Relaxed structures from a DFT study of interstitial N at the 30° Shockley partial in Ge (Fd-3m)

They can include metastable forms and reference structures, such as a clean host or a free molecule. Learned potentials proposed many of the starting structures, and made any amorphous part.

The defect in the perfect supercell (Ge576N, net moment 1 μB), relaxed in r2SCAN:
577
Lattice="20.8635 -19.6703 0 20.8635 19.6703 0 0 0 16.0607" pbc="T T T"
Ge 20.862 -17.211 0
Ge 23.179 -16.394 0
Ge 16.223 -13.934 -0.001
Ge 23.171 -13.936 0.002
Ge 18.54 -13.114 0
Ge 25.487 -13.12 0.003
Ge 18.536 -10.655 0.001
Ge 25.473 -10.66 0.008
Ge 13.906 -9.835 -0.001
Ge 20.852 -9.835 0.002
Ge 27.785 -9.843 0.014
Ge 13.908 -7.376 -0.002
Ge 20.847 -7.377 0.003
Ge 27.766 -7.379 0.026
Ge 16.223 -6.554 0
Ge 23.161 -6.557 0.007
Ge 9.277 -4.097 -0.001
Ge 16.225 -4.096 0
Ge 23.174 -4.098 0.003
Ge 30.129 -4.088 0.007
Ge 37.11 -4.093 -0.001
Ge 4.645 -3.278 -0.001
Ge 11.593 -3.275 -0.001
Ge 18.542 -3.275 0.001
Ge 25.492 -3.279 0.005
Ge 32.457 -3.281 0.009
Ge 4.641 -0.82 0
Ge 11.593 -0.816 -0.001
Ge 18.544 -0.817 0
Ge 25.497 -0.82 0.002
Ge 32.455 -0.822 0.001
Ge 39.417 -0.816 -0.001
Ge 0.006 0.001 -0.001
Ge 6.958 0 0.001
Ge 13.909 0.007 -0.001
Ge 20.862 0.002 0
Ge 27.815 -0.001 0.004
Ge 6.953 2.457 0.001
Ge 13.909 2.466 0
Ge 20.863 2.46 -0.001
Ge 27.817 2.457 0.001
Ge 9.272 3.278 0.002
Ge 16.227 3.285 -0.001
Ge 23.181 3.279 0
Ge 30.135 3.275 0
Ge 37.09 3.278 -0.001
Ge 9.266 5.735 0.001
Ge 16.227 5.744 -0.001
Ge 23.183 5.737 -0.002
Ge 30.136 5.734 -0.001
Ge 11.585 6.566 -0.002
Ge 25.501 6.556 -0.001
Ge 32.453 6.555 -0.001
Ge 11.566 9.029 0.001
Ge 20.871 9.836 -0.001
Ge 13.976 12.303 0.043
Ge 20.89 12.295 0.001
Ge 16.285 13.118 0.005
Ge 23.203 13.115 0
Ge 23.193 15.573 -0.001
Ge 30.071 -6.541 0.069
Ge 19.702 -16.393 2.007
Ge 19.697 -13.935 2.008
Ge 26.653 -13.934 2.009
Ge 15.064 -13.114 2.007
Ge 22.014 -13.115 2.01
Ge 15.063 -10.655 2.007
Ge 22.007 -10.657 2.012
Ge 28.965 -10.656 2.013
Ge 10.432 -9.836 2.005
Ge 17.379 -9.834 2.008
Ge 24.321 -9.837 2.016
Ge 31.284 -9.836 2.019
Ge 10.436 -7.377 2.004
Ge 17.378 -7.375 2.009
Ge 24.31 -7.379 2.019
Ge 31.293 -7.379 2.027
Ge 12.75 -6.555 2.005
Ge 19.694 -6.555 2.011
Ge 26.62 -6.559 2.027
Ge 33.614 -6.55 2.012
Ge 5.803 -4.098 2.006
Ge 12.751 -4.096 2.006
Ge 19.699 -4.096 2.009
Ge 26.654 -4.099 2.011
Ge 33.619 -4.094 2.015
Ge 8.12 -3.277 2.007
Ge 15.067 -3.274 2.007
Ge 22.017 -3.277 2.01
Ge 28.974 -3.274 2.018
Ge 35.94 -3.278 2.004
Ge 1.165 -0.819 2.007
Ge 8.117 -0.819 2.008
Ge 15.068 -0.815 2.007
Ge 22.02 -0.819 2.008
Ge 28.974 -0.817 2.014
Ge 35.935 -0.82 2.006
Ge 3.482 0.001 2.007
Ge 10.434 0.002 2.008
Ge 17.385 0.005 2.007
Ge 24.339 0 2.009
Ge 31.295 -0.001 2.01
Ge 38.253 0 2.006
Ge 3.477 2.459 2.008
Ge 10.432 2.46 2.009
Ge 17.385 2.464 2.007
Ge 24.34 2.458 2.007
Ge 31.294 2.457 2.008
Ge 38.248 2.458 2.007
Ge 5.794 3.278 2.008
Ge 12.748 3.284 2.007
Ge 19.704 3.281 2.006
Ge 26.659 3.277 2.009
Ge 33.613 3.276 2.006
Ge 12.746 5.744 2.007
Ge 19.706 5.739 2.005
Ge 26.66 5.735 2.006
Ge 33.611 5.735 2.006
Ge 8.108 6.556 2.01
Ge 15.066 6.564 2.005
Ge 22.024 6.557 2.006
Ge 28.978 6.555 2.006
Ge 15.057 9.023 1.999
Ge 22.029 9.015 2.006
Ge 28.979 9.013 2.005
Ge 17.384 9.836 2.001
Ge 24.347 9.835 2.006
Ge 17.423 12.294 2.012
Ge 24.356 12.293 2.007
Ge 19.734 13.116 2.009
Ge 26.671 13.114 2.007
Ge 19.717 15.574 2.007
Ge 22.033 16.394 2.006
Ge 20.863 -17.212 4.014
Ge 23.181 -16.392 4.015
Ge 16.223 -13.935 4.015
Ge 23.177 -13.933 4.016
Ge 18.539 -13.114 4.016
Ge 25.495 -13.113 4.017
Ge 11.589 -10.657 4.013
Ge 18.535 -10.656 4.016
Ge 25.492 -10.654 4.018
Ge 13.904 -9.835 4.014
Ge 20.851 -9.835 4.018
Ge 27.81 -9.834 4.021
Ge 13.904 -7.376 4.013
Ge 20.848 -7.376 4.02
Ge 27.813 -7.376 4.018
Ge 9.283 -6.556 4.012
Ge 16.217 -6.554 4.013
Ge 23.163 -6.555 4.025
Ge 30.136 -6.555 4.033
Ge 9.279 -4.097 4.014
Ge 16.224 -4.095 4.015
Ge 23.177 -4.097 4.018
Ge 30.137 -4.098 4.023
Ge 37.097 -4.098 4.013
Ge 4.645 -3.277 4.014
Ge 11.594 -3.275 4.014
Ge 18.541 -3.274 4.015
Ge 25.497 -3.278 4.019
Ge 32.456 -3.278 4.022
Ge 4.642 -0.819 4.014
Ge 11.594 -0.817 4.015
Ge 18.543 -0.816 4.015
Ge 25.498 -0.82 4.017
Ge 32.455 -0.82 4.018
Ge 39.413 -0.82 4.013
Ge 0.003 0 4.014
Ge 6.959 0.002 4.015
Ge 13.91 0.006 4.015
Ge 20.861 0.002 4.015
Ge 27.817 0.001 4.021
Ge 34.774 -0.002 4.014
Ge 6.956 2.46 4.016
Ge 13.909 2.465 4.016
Ge 20.863 2.46 4.014
Ge 27.817 2.458 4.017
Ge 34.771 2.456 4.014
Ge 9.273 3.281 4.016
Ge 16.226 3.285 4.015
Ge 23.181 3.278 4.014
Ge 30.135 3.277 4.016
Ge 37.089 3.277 4.014
Ge 9.271 5.74 4.017
Ge 16.225 5.743 4.014
Ge 23.184 5.736 4.013
Ge 30.135 5.735 4.015
Ge 11.589 6.561 4.018
Ge 18.546 6.559 4.013
Ge 25.502 6.555 4.014
Ge 32.452 6.555 4.014
Ge 11.588 9.02 4.023
Ge 18.545 9.017 4.01
Ge 25.506 9.013 4.012
Ge 13.908 9.839 4.015
Ge 20.866 9.835 4.011
Ge 27.823 9.834 4.013
Ge 13.912 12.296 4.018
Ge 20.884 12.294 4.015
Ge 27.834 12.292 4.01
Ge 16.236 13.114 4.005
Ge 23.199 13.114 4.014
Ge 23.192 15.573 4.013
Ge 18.552 16.392 4.012
Ge 19.703 -16.392 6.022
Ge 19.7 -13.934 6.022
Ge 26.657 -13.931 6.024
Ge 15.063 -13.115 6.021
Ge 22.017 -13.113 6.023
Ge 15.061 -10.656 6.021
Ge 22.014 -10.655 6.023
Ge 28.974 -10.652 6.028
Ge 10.432 -9.836 6.021
Ge 17.375 -9.834 6.022
Ge 24.332 -9.835 6.024
Ge 31.293 -9.831 6.033
Ge 10.435 -7.377 6.021
Ge 17.37 -7.376 6.02
Ge 24.335 -7.376 6.025
Ge 31.296 -7.373 6.042
Ge 12.75 -6.555 6.022
Ge 19.682 -6.554 6.019
Ge 26.658 -6.557 6.027
Ge 33.62 -6.557 6.032
Ge 5.806 -4.097 6.019
Ge 12.751 -4.096 6.022
Ge 19.698 -4.095 6.022
Ge 26.658 -4.099 6.026
Ge 33.617 -4.099 6.029
Ge 8.121 -3.276 6.021
Ge 15.067 -3.274 6.023
Ge 22.016 -3.275 6.023
Ge 28.978 -3.281 6.032
Ge 35.936 -3.28 6.022
Ge 1.164 -0.819 6.021
Ge 8.119 -0.817 6.022
Ge 15.067 -0.814 6.023
Ge 22.019 -0.817 6.022
Ge 28.977 -0.822 6.028
Ge 35.934 -0.821 6.022
Ge 3.482 0.002 6.021
Ge 10.435 0.004 6.022
Ge 17.385 0.005 6.023
Ge 24.338 0.001 6.023
Ge 31.296 -0.002 6.026
Ge 38.252 -0.001 6.021
Ge 3.478 2.46 6.022
Ge 10.434 2.463 6.024
Ge 17.385 2.464 6.022
Ge 24.34 2.459 6.022
Ge 31.294 2.456 6.024
Ge 38.249 2.458 6.021
Ge 5.796 3.28 6.023
Ge 12.75 3.285 6.024
Ge 19.704 3.28 6.021
Ge 26.658 3.277 6.024
Ge 33.612 3.276 6.022
Ge 12.749 5.744 6.026
Ge 19.707 5.737 6.019
Ge 26.66 5.736 6.022
Ge 33.61 5.735 6.022
Ge 8.112 6.56 6.025
Ge 15.068 6.563 6.024
Ge 22.026 6.555 6.019
Ge 28.977 6.555 6.022
Ge 15.068 9.021 6.026
Ge 22.029 9.013 6.017
Ge 28.98 9.013 6.021
Ge 17.389 9.837 6.019
Ge 24.348 9.834 6.018
Ge 17.395 12.296 6.013
Ge 24.371 12.292 6.01
Ge 19.717 13.115 6.016
Ge 26.681 13.115 6.015
Ge 19.715 15.573 6.018
Ge 22.032 16.393 6.019
Ge 20.864 -17.211 8.029
Ge 23.181 -16.391 8.029
Ge 16.222 -13.935 8.028
Ge 23.178 -13.933 8.03
Ge 18.538 -13.114 8.028
Ge 25.496 -13.113 8.031
Ge 11.589 -10.657 8.03
Ge 18.534 -10.656 8.028
Ge 25.492 -10.654 8.031
Ge 13.905 -9.835 8.03
Ge 20.849 -9.836 8.027
Ge 27.811 -9.834 8.035
Ge 13.905 -7.376 8.03
Ge 20.837 -7.377 8.021
Ge 27.821 -7.376 8.034
Ge 9.279 -6.556 8.029
Ge 16.22 -6.554 8.031
Ge 23.147 -6.555 8.014
Ge 9.278 -4.097 8.029
Ge 16.224 -4.095 8.03
Ge 23.174 -4.097 8.029
Ge 30.139 -4.104 8.04
Ge 37.102 -4.098 8.027
Ge 4.649 -3.275 8.026
Ge 11.594 -3.275 8.03
Ge 18.541 -3.275 8.03
Ge 25.493 -3.277 8.03
Ge 32.458 -3.282 8.039
Ge 4.644 -0.817 8.027
Ge 11.594 -0.816 8.03
Ge 18.543 -0.816 8.03
Ge 25.496 -0.819 8.03
Ge 32.456 -0.824 8.034
Ge 39.414 -0.819 8.028
Ge 0.004 0.001 8.028
Ge 6.96 0.004 8.029
Ge 13.91 0.007 8.031
Ge 20.861 0.003 8.031
Ge 27.816 -0.003 8.034
Ge 34.774 -0.002 8.03
Ge 6.957 2.462 8.03
Ge 13.909 2.466 8.033
Ge 20.863 2.461 8.03
Ge 27.817 2.456 8.032
Ge 34.771 2.456 8.029
Ge 9.274 3.284 8.031
Ge 16.227 3.285 8.031
Ge 23.181 3.279 8.03
Ge 30.135 3.275 8.032
Ge 37.088 3.277 8.028
Ge 9.273 5.742 8.033
Ge 16.228 5.744 8.031
Ge 23.183 5.737 8.028
Ge 30.135 5.734 8.03
Ge 11.591 6.565 8.036
Ge 18.55 6.557 8.025
Ge 25.501 6.556 8.029
Ge 32.452 6.555 8.03
Ge 11.591 9.024 8.042
Ge 18.553 9.013 8.023
Ge 25.504 9.014 8.027
Ge 13.912 9.843 8.037
Ge 20.873 9.835 8.023
Ge 27.822 9.835 8.028
Ge 13.911 12.301 8.047
Ge 20.917 12.293 7.998
Ge 27.828 12.293 8.028
Ge 16.24 13.114 8.022
Ge 23.222 13.116 8.012
Ge 23.197 15.574 8.024
Ge 18.556 16.393 8.026
Ge 30.152 -6.562 8.064
Ge 19.702 -16.393 10.036
Ge 19.696 -13.935 10.035
Ge 26.656 -13.933 10.038
Ge 15.064 -13.115 10.037
Ge 22.011 -13.117 10.035
Ge 15.063 -10.656 10.037
Ge 22.004 -10.659 10.034
Ge 28.97 -10.652 10.044
Ge 10.432 -9.835 10.037
Ge 17.379 -9.835 10.037
Ge 24.317 -9.84 10.031
Ge 10.435 -7.377 10.037
Ge 17.378 -7.376 10.037
Ge 24.285 -7.382 10.018
Ge 12.75 -6.555 10.038
Ge 19.694 -6.555 10.037
Ge 26.585 -6.557 9.996
Ge 5.804 -4.097 10.035
Ge 12.751 -4.096 10.038
Ge 19.699 -4.097 10.037
Ge 26.649 -4.1 10.038
Ge 33.627 -4.102 10.042
Ge 8.12 -3.276 10.036
Ge 15.067 -3.274 10.038
Ge 22.017 -3.277 10.038
Ge 28.975 -3.286 10.046
Ge 35.945 -3.277 10.036
Ge 1.17 -0.815 10.034
Ge 8.118 -0.818 10.037
Ge 15.068 -0.815 10.039
Ge 22.02 -0.819 10.038
Ge 28.974 -0.826 10.042
Ge 35.937 -0.82 10.037
Ge 3.486 0.003 10.035
Ge 10.435 0.004 10.037
Ge 17.385 0.005 10.038
Ge 24.338 0 10.039
Ge 31.294 -0.006 10.041
Ge 38.254 0.001 10.036
Ge 3.479 2.461 10.036
Ge 10.434 2.462 10.038
Ge 17.386 2.464 10.038
Ge 24.34 2.458 10.038
Ge 31.294 2.453 10.039
Ge 38.248 2.458 10.035
Ge 5.797 3.28 10.037
Ge 12.75 3.289 10.041
Ge 19.705 3.281 10.037
Ge 26.658 3.277 10.039
Ge 33.611 3.275 10.037
Ge 12.75 5.749 10.045
Ge 19.706 5.739 10.036
Ge 26.659 5.736 10.037
Ge 33.611 5.734 10.037
Ge 8.11 6.56 10.041
Ge 15.07 6.568 10.039
Ge 22.025 6.558 10.036
Ge 28.977 6.555 10.037
Ge 22.03 9.016 10.033
Ge 28.978 9.014 10.037
Ge 17.399 9.836 10.03
Ge 24.347 9.835 10.034
Ge 17.5 12.291 9.967
Ge 24.356 12.294 10.032
Ge 19.788 13.12 9.999
Ge 26.671 13.114 10.035
Ge 19.728 15.577 10.028
Ge 22.041 16.398 10.031
Ge 31.289 -9.828 10.051
Ge 31.308 -7.375 10.089
Ge 33.645 -6.556 10.08
Ge 15.068 9.028 10.05
Ge 20.864 -17.209 12.043
Ge 23.179 -16.394 12.043
Ge 16.222 -13.936 12.044
Ge 23.168 -13.938 12.043
Ge 18.539 -13.115 12.044
Ge 25.482 -13.124 12.043
Ge 11.589 -10.657 12.044
Ge 18.536 -10.656 12.045
Ge 25.466 -10.668 12.04
Ge 27.775 -9.852 12.04
Ge 13.906 -9.835 12.045
Ge 20.852 -9.836 12.045
Ge 13.907 -7.376 12.045
Ge 20.849 -7.377 12.045
Ge 27.682 -7.391 12.006
Ge 9.278 -6.555 12.044
Ge 16.222 -6.555 12.045
Ge 23.164 -6.557 12.045
Ge 29.964 -6.57 11.986
Ge 9.277 -4.096 12.044
Ge 16.225 -4.096 12.046
Ge 23.173 -4.099 12.046
Ge 37.135 -4.085 12.031
Ge 4.646 -3.276 12.043
Ge 11.593 -3.275 12.045
Ge 18.542 -3.275 12.046
Ge 25.491 -3.28 12.046
Ge 32.454 -3.3 12.05
Ge 4.642 -0.818 12.043
Ge 11.593 -0.816 12.045
Ge 18.544 -0.817 12.046
Ge 25.497 -0.821 12.046
Ge 32.449 -0.837 12.048
Ge 39.426 -0.808 12.04
Ge 0.013 0.006 12.042
Ge 6.96 0.002 12.044
Ge 13.91 0.007 12.046
Ge 20.862 0.002 12.046
Ge 27.816 -0.002 12.048
Ge 34.77 -0.007 12.043
Ge 6.957 2.461 12.044
Ge 13.909 2.466 12.047
Ge 20.863 2.46 12.045
Ge 27.817 2.456 12.046
Ge 34.77 2.452 12.044
Ge 9.276 3.284 12.044
Ge 16.227 3.285 12.046
Ge 23.181 3.279 12.045
Ge 30.135 3.275 12.046
Ge 37.088 3.276 12.044
Ge 9.277 5.744 12.045
Ge 16.228 5.744 12.046
Ge 23.183 5.737 12.044
Ge 30.135 5.734 12.045
Ge 11.595 6.592 12.05
Ge 18.547 6.561 12.043
Ge 25.501 6.556 12.044
Ge 32.453 6.555 12.044
Ge 18.555 9.019 12.04
Ge 25.504 9.015 12.043
Ge 20.873 9.837 12.041
Ge 27.821 9.835 12.044
Ge 14.155 12.335 11.971
Ge 20.889 12.295 12.037
Ge 27.826 12.294 12.043
Ge 16.422 13.134 11.966
Ge 23.202 13.115 12.041
Ge 23.193 15.574 12.042
Ge 18.577 16.409 12.038
Ge 30.12 -4.116 12.063
Ge 11.589 9.062 12.066
Ge 13.924 9.885 12.057
N 32.532 -7.338 13.403
Ge 34.005 -6.46 13.987
Ge 35.979 -3.248 14.044
Ge 35.956 -0.799 14.048
Ge 38.269 0.015 14.05
Ge 15.077 9.027 14.048
Ge 17.399 9.841 14.049
Ge 17.434 12.299 14.043
Ge 19.72 15.574 14.05
Ge 19.708 -16.386 14.052
Ge 26.619 -13.97 14.053
Ge 19.7 -13.93 14.053
Ge 15.064 -13.115 14.052
Ge 22.016 -13.113 14.053
Ge 15.063 -10.656 14.052
Ge 22.009 -10.656 14.054
Ge 28.869 -10.743 14.06
Ge 10.432 -9.835 14.052
Ge 17.38 -9.835 14.053
Ge 24.324 -9.838 14.055
Ge 30.872 -7.529 14.05
Ge 10.434 -7.377 14.052
Ge 17.379 -7.376 14.053
Ge 24.313 -7.379 14.059
Ge 12.75 -6.555 14.052
Ge 19.694 -6.556 14.054
Ge 26.624 -6.558 14.062
Ge 5.803 -4.097 14.051
Ge 12.751 -4.096 14.053
Ge 19.7 -4.097 14.054
Ge 26.646 -4.1 14.056
Ge 33.661 -4.038 14.063
Ge 8.119 -3.276 14.052
Ge 15.067 -3.274 14.053
Ge 22.017 -3.278 14.054
Ge 28.964 -3.278 14.061
Ge 1.162 -0.823 14.051
Ge 8.118 -0.817 14.052
Ge 15.068 -0.815 14.053
Ge 22.02 -0.819 14.054
Ge 28.974 -0.82 14.057
Ge 3.477 -0.009 14.052
Ge 10.434 0.005 14.053
Ge 17.386 0.004 14.053
Ge 24.338 0 14.054
Ge 31.294 -0.005 14.054
Ge 3.465 2.444 14.052
Ge 10.433 2.464 14.053
Ge 17.386 2.463 14.053
Ge 24.34 2.458 14.053
Ge 31.294 2.454 14.053
Ge 38.256 2.468 14.051
Ge 5.779 3.252 14.053
Ge 12.75 3.289 14.054
Ge 19.705 3.281 14.052
Ge 26.658 3.277 14.054
Ge 33.612 3.275 14.052
Ge 12.748 5.749 14.052
Ge 19.706 5.74 14.051
Ge 26.659 5.736 14.052
Ge 33.611 5.734 14.052
Ge 8.068 6.491 14.051
Ge 15.068 6.567 14.053
Ge 22.025 6.558 14.052
Ge 28.977 6.555 14.052
Ge 22.028 9.017 14.051
Ge 28.979 9.014 14.052
Ge 10.302 9.709 14.062
Ge 24.346 9.835 14.051
Ge 24.355 12.294 14.05
Ge 19.742 13.116 14.054
Ge 26.67 13.115 14.051
Ge 22.034 16.391 14.051
Ge 13.899 9.846 16.046
Ge 11.59 -10.657 16.059
Ge 9.277 -6.555 16.059
Ge 34.777 -0.004 16.057
Ge 34.772 2.455 16.059
Ge 18.547 6.561 16.059
Ge 18.552 9.019 16.058
Ge 25.504 9.014 16.059
Ge 27.821 9.835 16.059
Ge 27.825 12.293 16.059
Ge 18.562 16.396 16.059
